Relaxed structures: amorphous W63B27N10

A learned potential made each cell by melting and quenching, and DFT then relaxed it at 0 K.

A cell of the glass, with its volume free (B26N10W61), relaxed in r2SCAN:
97
Lattice="10.6994 0 0 0 10.6994 0 0 0 10.6994" pbc="T T T"
W 7.838 2.028 0.015
W 7.196 8.966 0.21
W 10.689 5.627 0.256
B 3.838 4.821 0.645
W 0.319 0.196 0.747
W 2.618 6.835 0.723
N 1.62 1.769 0.79
N 3.503 0.154 0.95
W 3.43 2.52 0.971
B 5.743 1.982 1.077
W 0.115 2.996 1.082
B 2.06 4.558 1.095
B 8.665 10.432 1.077
W 6.029 4.124 1.243
W 10.362 8.199 1.236
W 7.99 6.649 1.396
W 5.178 6.523 1.689
W 4.403 9.117 1.816
B 1.908 8.901 2.137
W 6.553 0.171 2.217
B 4.136 0.632 2.222
B 6.447 8.215 2.2
B 7.096 2.398 2.317
N 1.38 10.29 2.367
W 9.038 1.321 2.588
W 8.64 4.169 2.745
W 1.022 5.664 2.767
W 3.459 4.573 2.913
N 10.219 2.901 3.046
W 8.291 9.069 2.978
B 0.912 7.817 3.084
W 4.996 2.483 3.26
B 5.878 4.822 3.328
W 9.409 6.591 3.649
W 3.171 7.584 3.563
B 6.021 9.073 3.616
B 4.676 6.021 3.923
W 10.546 10.031 3.854
N 1.847 4.252 4.14
W 2.411 10.421 4.059
W 6.656 6.943 4.21
W 4.869 0.114 4.439
B 8.619 0.315 4.616
N 1.042 1.185 4.559
W 7.155 2.107 4.717
B 9.216 8.39 4.875
W 2.618 2.499 5.018
B 5.088 8.444 4.974
W 10.017 2.112 5.079
W 0.133 4.793 5.223
W 8.048 4.617 5.333
W 0.881 7.845 5.301
W 5.29 4.366 5.418
W 2.718 5.701 5.436
W 6.949 9.705 5.626
N 6.543 5.87 6.015
W 3.195 8.832 6.041
B 3.427 0.44 6.092
B 8.212 0.947 6.234
W 1.214 0.341 6.523
W 9.437 6.871 6.513
W 9.428 9.727 6.598
W 5.142 1.693 6.735
N 4.173 5.824 6.843
B 9.519 4.158 7.007
W 5.525 7.482 7.038
B 2.89 1.753 7.228
W 1.129 3.257 7.173
B 7.749 8.222 7.321
W 3.676 3.95 7.538
W 7.583 2.857 7.62
W 9.783 1.472 7.846
W 0.623 5.83 7.947
W 7.503 5.78 7.901
W 0.836 8.633 7.898
W 3.019 7.014 8.247
W 6.725 10.147 8.238
W 3.451 10.336 8.214
N 5.19 0.824 8.566
B 6.932 7.951 8.796
N 7.814 1.068 8.898
B 0.984 10.479 9.038
W 10.043 3.715 9.207
W 1.707 1.793 9.339
W 9.218 7.458 9.383
W 5.129 2.904 9.581
W 2.296 4.501 9.629
W 5.056 5.578 9.616
W 9.142 10.273 9.579
W 4.908 8.174 9.776
B 0.99 7.409 9.863
B 0.286 9.091 9.973
B 10.124 1.686 10.066
B 7.016 6.788 10.076
W 7.91 4.646 10.262
W 5.145 0.269 10.494
W 2.48 9.361 10.49

A cell of the glass, with its volume free (B28N10W65), relaxed in r2SCAN:
103
Lattice="10.9009 0 0 0 10.9009 0 0 0 10.9009" pbc="T T T"
W 4.047 4.551 0.013
W 9.605 0.507 0.088
B 0.214 7.968 0.124
W 6.781 10.47 0.071
W 6.635 6.521 0.406
W 2.166 9.161 0.358
W 8.85 8.404 0.602
W 1.634 1.146 0.678
W 1.429 3.974 0.92
B 3.41 2.655 0.979
N 6.873 8.539 1.074
W 4.32 0.54 1.161
B 10.023 4.092 1.338
B 6.793 4.514 1.319
B 4.519 6.316 1.352
B 2.932 7.3 1.364
W 4.88 8.51 1.609
B 6.472 1.142 1.7
W 8.034 2.747 1.738
W 0.694 6.782 1.885
W 0.017 9.808 1.854
N 4.24 5.046 2.134
W 10.594 1.955 2.186
W 8.752 5.614 2.328
W 8.361 10.844 2.428
W 5.167 3.16 2.484
B 3.24 0.039 3.018
W 2.549 2.281 3.032
W 5.992 5.764 3.047
B 9.698 7.592 2.996
W 7.419 8.103 3.062
W 2.558 8.701 3.214
W 0.527 4.463 3.282
B 0.356 8.415 3.389
B 9.353 3.6 3.55
B 4.45 1.198 3.62
B 10.134 0.419 3.741
B 8.907 1.86 3.748
W 3.057 5.301 3.757
W 5.302 9.938 3.81
W 6.709 1.37 4.048
W 1.323 0.019 4.202
B 7.49 10.095 4.308
N 2.734 7.121 4.505
W 9.617 9.258 4.503
W 7.279 3.833 4.568
B 8.881 6.992 4.613
W 0.45 6.786 4.743
W 4.813 7.414 4.783
W 10.873 2.257 4.936
B 5.285 5.012 5.032
B 2.203 1.904 5.099
W 4.31 2.888 5.237
B 5.031 0.756 5.269
N 2.345 9.537 5.322
W 9.686 4.944 5.389
W 8.853 0.652 5.777
W 1.825 3.968 5.856
W 7.069 8.633 5.91
W 7.118 6.108 6.026
W 4.105 9.907 6.295
W 2.272 7.731 6.429
B 5.873 4.14 6.516
N 9.775 9.772 6.51
W 3.844 5.423 6.726
W 0.848 10.019 6.727
B 4.401 1.193 6.792
W 6.521 1.863 6.787
W 9.758 7.674 6.786
W 2.234 1.361 7.086
N 10.023 4.27 7.244
N 7.791 0.378 7.528
W 10.598 2.356 7.639
W 8.103 3.918 7.576
W 5.056 7.694 7.589
W 0.708 5.575 7.708
W 4.177 3.12 8.145
W 6.673 9.828 8.314
B 2.787 6.906 8.385
W 9.371 10.127 8.488
N 9.988 6.658 8.562
W 3.141 9.377 8.642
W 5.812 5.219 8.727
W 7.898 7.044 8.686
B 6.429 3.042 8.801
B 3.325 5.255 8.916
W 0.671 8.166 8.858
W 4.819 0.641 8.977
W 0.957 0.195 9.244
W 1.796 3.396 9.19
W 7.868 1.475 9.294
N 6.002 7.173 9.421
N 8.029 8.939 9.6
B 3.077 0.069 10.228
B 3.446 2.026 10.187
W 4.152 7.388 10.231
W 10.248 2.895 10.292
W 7.907 4.307 10.296
W 10.074 5.924 10.429
W 1.825 6.217 10.397
B 10.722 9.539 10.415
B 4.44 9.719 10.54
W 5.729 2.548 10.86

A cell of the glass, with its volume free (B26N10W61), relaxed in r2SCAN:
97
Lattice="10.7429 0 0 0 10.7429 0 0 0 10.7429" pbc="T T T"
W 6.74 0.619 0.26
W 1.396 5.024 0.48
B 4.406 0.94 0.605
W 0.358 2.151 0.589
W 6.711 5.059 0.644
B 10.247 10.048 0.74
W 8.293 2.673 0.821
W 0.077 7.781 0.887
W 4.162 4.99 0.967
W 8.143 9.059 1.037
W 2.787 7.595 1.196
W 2.995 2.558 1.296
W 9.473 5.095 1.303
W 4.798 9.333 1.256
B 9.039 0.57 1.367
B 7.63 6.934 1.527
W 1.61 10.602 1.796
W 5.689 2.694 2.01
B 0.7 6.132 2.364
B 7.48 4.038 2.464
B 7.7 5.776 2.796
W 7.247 0.28 2.895
W 4.297 0.598 2.886
B 3.106 9.388 2.872
W 1.163 3.795 2.956
W 9.853 9.827 3.012
W 9.442 7.191 3.062
W 10.029 1.81 3.158
W 2.886 5.821 3.194
W 6.877 8.091 3.38
N 0.714 0.345 3.498
W 5.714 5.14 3.546
W 1.351 8.109 3.585
W 9.133 4.242 3.931
W 4.351 7.826 3.862
W 3.685 3.043 4.222
W 6.989 2.652 4.404
N 6.806 9.841 4.449
W 0.348 5.88 4.687
N 3.731 1.052 4.784
B 2.244 4.604 4.923
B 5.913 6.747 5.061
W 2.985 9.944 5.085
W 8.064 6.333 5.15
B 9.373 2.384 5.288
W 8.382 0.272 5.398
B 5.321 3.863 5.446
W 0.246 0.411 5.451
N 1.202 9.067 5.464
W 9.91 8.539 5.617
W 0.894 3.007 5.692
N 4.426 8.87 5.699
W 4.075 5.676 5.839
N 6.757 1.49 6.011
W 6.595 8.761 6.121
W 2.816 1.462 6.555
W 9.404 4.475 6.672
B 6.27 6.534 6.731
B 10.387 6.633 6.78
W 1.493 5.391 6.96
B 7.345 5.162 7.137
N 2.881 6.87 7.118
B 8.469 9.384 7.119
W 6.494 3.124 7.308
B 9.83 10.38 7.276
W 1.401 8.27 7.422
W 9.398 2.006 7.504
W 3.808 3.647 7.63
W 8.36 7.054 7.698
W 4.132 8.362 7.714
W 6.862 0.63 7.794
B 2.79 10.189 7.755
N 5.791 9.519 7.887
B 4.746 1.688 8.102
W 0.859 0.465 8.252
W 0.936 3.337 8.571
W 5.83 5.556 8.788
W 10.67 5.988 9.03
W 7.391 9.099 9.142
W 8.296 4.37 9.17
W 3.022 6.027 9.163
W 10.228 8.822 9.199
B 7.741 2.16 9.287
N 4.766 7.238 9.251
W 4.744 10.532 9.343
W 2.893 1.568 9.54
B 9.62 2.577 9.623
W 9.159 0.387 9.784
B 3.118 3.85 9.922
W 2.406 9.314 9.873
W 5.508 2.778 9.994
B 1.419 7.311 9.987
B 10.337 4.025 10.264
W 8.42 6.897 10.266
B 0.762 0 10.417
B 4.642 6.9 10.651
N 6.197 9.275 10.679

A cell of the glass, with its volume free (B28N10W65), relaxed in r2SCAN:
103
Lattice="10.8788 0 0 0 10.8788 0 0 0 10.8788" pbc="T T T"
N 4.009 3.512 0.19
W 0.391 9.579 0.189
W 8.316 10.16 0.221
B 7.379 8.249 0.441
W 1.725 6.604 0.532
B 5.609 5.738 0.564
W 7.471 1.955 0.939
N 10.618 5.907 0.896
W 9.264 4.2 1.089
N 1.94 4.588 1.082
W 5.321 7.646 1.141
W 5.683 10.32 1.208
W 9.442 7.604 1.321
W 2.735 9.004 1.283
N 8.985 0.669 1.528
W 4.428 1.999 1.515
N 7.353 3.814 1.612
W 1.493 0.807 1.681
W 3.883 5.052 1.66
B 3.635 10.872 2.051
B 3.575 7.172 2.172
B 0.615 8.339 2.264
W 10.129 2.018 2.526
W 6.977 5.603 2.454
W 1.815 3.305 2.711
W 9.929 10.081 2.677
N 10.572 3.913 2.809
W 7.405 8.486 2.788
W 0.206 5.862 2.851
B 5.152 0.395 3.162
W 7.367 0.551 3.177
B 8.801 6.621 3.286
W 4.277 9.266 3.539
W 7.332 3.193 3.649
W 2.192 7.28 3.692
W 1.569 9.869 3.836
B 1.046 1.461 3.929
W 3.277 1.227 3.994
W 4.315 3.86 3.989
W 5.036 6.784 3.963
B 2.237 4.944 4.103
B 5.545 1.903 4.326
W 10.321 7.893 4.386
B 6.303 4.976 4.646
W 9.522 4.958 4.711
B 6.134 8.685 4.737
B 10.502 10.048 4.908
W 9.842 1.263 5.012
W 8.167 9.83 5.099
N 8.694 3.109 5.168
W 7.512 6.917 5.159
W 5.526 10.762 5.426
W 1.513 3.175 5.462
B 3.309 10.358 5.479
B 5.905 3.428 5.594
B 3.401 6.758 5.571
B 3.124 4.754 5.733
W 1.181 5.9 5.854
W 7.345 1.71 6.002
W 1.353 0.476 6.107
W 3.899 2.317 6.403
W 2.193 8.614 6.389
W 5.063 5.401 6.514
N 0.335 7.718 6.484
N 0.088 2.32 6.632
W 7.729 4.459 6.596
W 4.89 8.263 6.619
B 8.183 8.423 6.843
W 9.576 6.66 7
W 10.124 9.527 7.022
B 5.766 0.978 7.447
B 3.292 6.839 7.409
W 10.619 4.251 7.657
W 9.664 1.284 7.786
W 3.912 10.596 7.777
W 6.875 7.072 7.889
W 7.354 10.215 7.926
W 2.662 4.651 8
W 5.671 3.184 8.12
B 7.403 1.644 8.158
W 1.637 2.035 8.419
B 8.443 5.437 8.467
W 1.105 6.967 8.455
B 6.753 4.956 8.728
W 1.155 10.209 8.66
B 3.881 1.895 8.816
B 9.572 10.423 9.21
W 4.772 6.112 9.331
W 8.934 8.191 9.283
W 8.364 3.342 9.39
W 3.133 8.294 9.42
B 8.236 0.938 9.542
N 2.624 6.093 9.682
W 5.829 8.855 9.652
W 5.915 1.051 9.801
B 10.677 3.449 9.83
W 10.136 5.74 9.886
B 1.31 0.77 10.349
W 3.379 0.199 10.433
W 7.476 6.197 10.454
W 10.162 1.449 10.669
W 2.142 2.89 10.813
W 5.897 3.816 10.769

A cell of the glass, with its volume free (B26N10W61), relaxed in r2SCAN:
97
Lattice="10.6749 0 0 0 10.6749 0 0 0 10.6749" pbc="T T T"
W 3.705 7.466 0.05
W 4.148 3.394 0.244
B 0.129 3.632 0.169
N 8.292 8.294 0.183
W 10.432 7.814 0.54
B 5.086 5.493 0.631
N 9.075 0.16 0.715
W 9.061 2.344 0.762
W 1.92 9.721 0.78
W 4.842 9.883 0.789
B 3.602 1.292 1.024
N 9.35 6.15 1.177
W 6.036 1.536 1.286
B 10.22 9.992 1.272
B 1.799 7.276 1.522
B 0.504 2.931 1.62
W 0.364 5.342 1.961
W 3.254 5.528 2
W 2.614 3.009 2.289
W 8.112 4.921 2.325
W 5.691 6.967 2.28
W 8.292 7.736 2.284
W 0.693 0.922 2.489
W 8.579 0.309 2.784
B 7.662 2.663 2.888
B 2.022 9.97 2.899
W 3.417 8.348 2.952
W 0.287 8.727 3.04
W 3.774 0.488 3.059
W 5.606 4.119 3.111
B 1.731 6.754 3.238
W 6.36 9.558 3.236
W 9.876 3.167 3.356
B 4.165 2.467 3.825
W 6.152 1.48 4.149
B 3.511 3.888 4.435
B 5.205 7.936 4.436
B 8.323 1.966 4.456
W 1.396 4.828 4.467
W 9.552 5.99 4.509
W 3.832 6.179 4.547
W 1.721 2.237 4.717
W 6.799 6.119 4.728
W 10.18 0.518 4.947
W 8.73 8.5 4.851
W 2.105 10.216 5.008
B 0.143 9.114 5.13
W 1.665 7.6 5.324
B 3.678 8.427 5.324
B 6.597 8.398 5.298
W 5.12 10.049 5.713
N 0.578 6.067 5.849
W 3.963 1.937 5.962
W 9.763 2.977 6.003
W 6.965 3.211 6.089
B 2.679 3.789 6.092
B 8.406 4.933 6.126
W 7.926 0.372 6.178
W 4.756 4.627 6.433
B 8.475 6.728 6.407
B 5.984 1.308 6.568
B 1.074 3.622 6.82
W 5.059 7.386 6.809
W 2.311 5.671 7.226
W 10.566 9.445 7.192
W 7.439 8.686 7.309
B 9.786 0.925 7.43
W 1.374 1.191 7.402
W 2.95 9.563 7.376
W 10.176 5.464 7.464
B 4.779 0.6 7.603
B 8.516 3.908 7.71
W 7.077 5.614 7.839
N 10.648 7.472 7.843
W 2.842 3.272 8.346
W 5.426 2.757 8.377
N 7.209 10.409 8.368
W 8.045 1.865 8.561
W 10.453 2.949 8.722
W 5.3 9.432 8.757
W 4.527 5.444 9.031
N 4.949 7.45 8.955
W 9.029 7.561 8.971
W 1.357 8.1 9.144
N 2.569 6.415 9.17
B 1.765 10.432 9.198
W 3.725 0.881 9.54
W 10.262 0 9.641
B 3.178 9.375 9.648
N 7.663 5.945 9.765
W 9.318 4.968 10.121
W 1.833 4.963 10.312
W 7.475 10.036 10.314
N 7.256 1.832 10.411
W 6.432 7.344 10.395
W 1.477 1.863 10.538
W 6.76 4.003 10.525

A cell of the glass, with its volume free (B28N10W65), relaxed in r2SCAN:
103
Lattice="10.9282 0 0 0 10.9282 0 0 0 10.9282" pbc="T T T"
B 2.52 10.049 0.017
W 5.847 0.922 0.073
W 3.429 8.003 0.173
N 10.51 9.972 0.424
N 7.516 10.606 0.446
W 4.842 3.65 0.734
W 1.051 5.836 0.74
B 4.254 10.174 0.693
W 3.079 1.197 0.842
W 9.333 6.085 0.794
W 10.16 3.207 0.962
B 3.039 4.86 1.085
B 4.405 5.92 1.064
W 9.338 0.62 1.174
W 9.339 8.673 1.437
B 5.251 7.369 1.593
B 1.838 7.695 1.554
B 5.138 1.823 1.908
B 5.141 9.163 1.878
W 1.27 9.788 1.935
W 7.301 2.542 1.955
B 8.532 4.468 2.138
W 6.43 5.349 2.252
W 1.945 3.52 2.41
W 7.178 9.999 2.452
N 10.813 0.417 2.763
N 8.097 0.855 2.804
N 10.605 8.814 2.947
W 4.22 0.148 2.964
W 3.462 8.189 3.041
W 10.587 4.675 3.132
W 3.863 5.306 3.158
N 8.088 8.404 3.238
W 0.687 7.155 3.265
W 1.711 1.087 3.424
W 8.606 6.441 3.555
W 5.159 2.989 3.719
W 6.12 7.653 3.657
W 9.742 1.836 3.774
B 2.396 9.948 3.993
N 2.52 6.651 4.059
W 7.916 3.834 4.337
B 0.794 3.083 4.356
W 6.986 1.081 4.505
W 10.81 10.062 4.565
N 3.237 9.12 4.94
B 10.543 6.194 5.038
W 5.24 9.731 4.962
B 4.209 4.557 5.219
W 6.182 5.531 5.214
W 8.412 9.024 5.201
W 2.876 2.759 5.318
W 1.718 5.196 5.268
B 9.123 0.286 5.497
W 3.929 7.054 5.482
W 10.177 4.007 5.79
W 0.335 1.479 5.944
W 8.704 6.458 6.28
W 5.791 3.054 6.369
W 10.891 8.101 6.497
B 1.033 10.247 6.526
W 4.465 0.819 6.568
B 7.791 4.294 6.567
W 8.621 2.094 6.674
W 6.427 8.003 6.654
W 7.187 10.779 6.88
B 0.03 5.795 6.972
W 2.959 9.198 6.975
W 4.042 4.82 7.336
B 3.385 2.672 7.367
B 5.14 9.771 7.378
W 9.995 10.531 7.581
W 2.12 6.576 7.663
W 1.993 0.904 7.784
W 1.308 3.71 7.77
W 6.624 5.529 8.097
W 9.255 4.593 8.29
W 8.315 8.394 8.533
N 10.385 8.723 8.523
B 5.781 0.567 8.58
W 4.704 7.742 8.551
B 6.284 9.539 8.663
W 6.984 2.535 8.776
W 1.429 9.103 9.033
N 1.027 2.103 9.158
W 4.331 2.339 9.214
W 10.544 6.717 9.156
W 4.003 10.402 9.346
W 7.99 0.196 9.421
W 9.898 2.285 9.361
B 1.359 5.278 9.453
B 5.58 4.197 9.596
B 8.273 6.218 9.645
B 1.816 6.999 9.847
W 3.555 5.402 9.878
B 10.726 4.557 10.087
W 0.805 0.438 10.433
W 1.801 3.314 10.644
W 6.121 6.381 10.637
B 8.184 7.668 10.628
W 7.677 4.201 10.739
B 8.12 2.085 10.83
W 6.319 8.968 10.853
